Relaxed surfaces of BaMnCuAs2 (I-4m2)

Miller indices refer to the conventional cell with roughly a = 4.2 Å, c = 12.7 Å. A slab's termination, or an adsorbate's site, needn't be the most stable one. Unless it was free, the lattice is the bulk crystal's, which may come from another functional.

A (001) slab (8 As, 4 Ba, 4 Cu and 4 Mn atoms, net moment 16 μB), relaxed in r2SCAN:
20
Lattice="5.8558 0 0 0 5.8558 0 0 0 28.7084" pbc="T T F"
Ba 0 0 8.395
As 2.928 0 9.724
As 0 2.928 9.724
Mn 1.493 1.493 11.138
Cu 4.386 1.47 11.142
Cu 1.47 4.386 11.142
Mn 4.363 4.363 11.138
As 0 0 12.506
As 2.928 2.928 12.562
Ba 2.928 0 14.354
Ba 0 2.928 14.354
As 0 0 16.146
As 2.928 2.928 16.202
Mn 4.421 1.435 17.571
Cu 1.458 1.458 17.567
Mn 1.435 4.421 17.571
Cu 4.398 4.398 17.567
As 2.928 0 18.984
As 0 2.928 18.984
Ba 2.928 2.928 20.313

A (001) slab (4 As, 2 Ba, 2 Cu and 2 Mn atoms, net moment 7.5 μB), relaxed in r2SCAN with the first 4 atoms held:
10
Lattice="4.1407 0 0 0 4.1407 0 0 0 26.8695" pbc="T T F"
Ba 0 0 12.515
As 2.07 2.07 14.354
Cu 2.07 0 15.742
Mn 0 2.07 15.742
As 0 0 8.037
Mn 2.07 0 9.263
Cu 0 2.07 9.35
As 2.07 2.07 10.646
As 0 0 17.279
Ba 2.07 2.07 18.594

A (103) slab (8 As, 4 Ba, 4 Cu and 4 Mn atoms, net moment 16 μB), relaxed in r2SCAN with the first 10 atoms held:
20
Lattice="4.1407 0 0 -2.0703 8.9573 0 0 0 26.2425" pbc="T T F"
Mn 0 8.411 10.884
As 0 5.976 11.413
Ba 2.07 3.215 11.629
As 0 0.454 11.846
Cu 2.07 6.976 12.375
Mn 0 5.54 13.867
As 0 3.104 14.396
Ba 2.07 0.344 14.613
As 2.07 6.541 14.83
Cu 2.07 4.105 15.359
Mn 2.07 2.119 8.093
As 0 8.643 8.395
As 0 3.297 8.713
Ba 2.07 6.086 8.752
Cu 0 0.782 9.322
Mn 0 2.655 16.915
As 0 0.183 17.482
Ba 0 6.393 17.515
Cu 2.07 1.296 17.828
As 2.07 3.726 17.798

A (105) slab (20 As, 10 Ba, 10 Cu and 10 Mn atoms, net moment 40 μB), relaxed in r2SCAN with the first 20 atoms held:
50
Lattice="8.2814 0 0 -2.0703 12.1989 0 0 0 26.7537" pbc="T T F"
Cu 2.07 12.15 11.734
Cu 6.211 12.15 11.734
As 0 2.442 11.816
As 4.141 2.442 11.816
Ba 2.07 5.172 12.281
Ba 6.211 5.172 12.281
As 0 7.901 12.747
As 4.141 7.901 12.747
Mn 0 10.393 12.829
Mn 4.141 10.393 12.829
Cu 2.07 8.636 13.925
Cu 6.211 8.636 13.925
As 2.07 11.127 14.007
As 6.211 11.127 14.007
Ba 2.07 1.658 14.472
Ba 6.211 1.658 14.472
As 0 4.388 14.937
As 4.141 4.388 14.937
Mn 0 6.879 15.02
Mn 4.141 6.879 15.02
Ba -0.001 0.36 8.189
As 2.089 2.724 8.384
As 6.192 2.729 8.383
Mn 2.086 5.127 8.638
Mn 6.194 5.13 8.637
Cu 0 3.526 9.534
Cu 4.141 3.508 9.519
As 0.001 6.068 9.502
As 4.138 6.094 9.549
Ba 6.212 8.688 10.345
Ba 2.07 8.776 10.253
As -0.016 11.36 10.491
As 4.156 11.358 10.488
Mn 2.099 1.691 10.643
Mn 6.183 1.691 10.641
Cu 2.081 5.14 16.084
Cu 6.201 5.141 16.082
As 2.051 7.657 16.271
As 6.23 7.656 16.268
Ba 4.14 10.283 16.537
Ba -0.001 10.361 16.459
As -0.002 0.713 17.19
As 4.143 0.724 17.156
Mn 0 3.197 17.167
Mn 4.141 3.277 17.233
Cu 2.083 1.665 17.771
Cu 6.198 1.669 17.771
As 2.051 3.994 18.279
As 6.231 3.999 18.277
Ba 0.002 6.404 18.536

A (116) slab (12 As, 6 Ba, 6 Cu and 6 Mn atoms, net moment 24 μB), relaxed in r2SCAN:
30
Lattice="5.8558 0 0 0 10.9 0 0 0 24.9722" pbc="T T F"
As 5.837 4.986 7.878
Ba 0.001 1.688 8.276
Mn 1.307 7.008 8.271
As 5.851 9.065 8.426
Cu 4.628 7.002 8.585
As 2.916 2.478 9.521
Cu 1.448 4.533 9.812
Mn 4.353 4.541 9.801
Ba 2.956 9.957 9.979
As 2.881 6.545 10.117
As 0.023 0.196 11.389
Mn 1.495 2.192 11.589
Cu 4.379 2.167 11.553
Ba 0.004 7.674 11.727
As 5.843 4.182 11.811
Ba 2.932 5.254 13.245
As 2.915 8.745 13.161
Mn 4.423 10.735 13.383
Cu 1.451 10.761 13.419
As 2.951 1.831 13.583
As 5.808 6.382 14.855
Ba 0.028 2.97 14.993
Mn 1.426 8.387 15.171
Cu 4.376 8.394 15.16
As 5.844 10.45 15.452
Cu 1.7 5.926 16.387
As 2.923 3.863 16.547
Ba 2.929 0.339 16.696
Mn 4.235 5.919 16.701
As 2.909 7.941 17.095
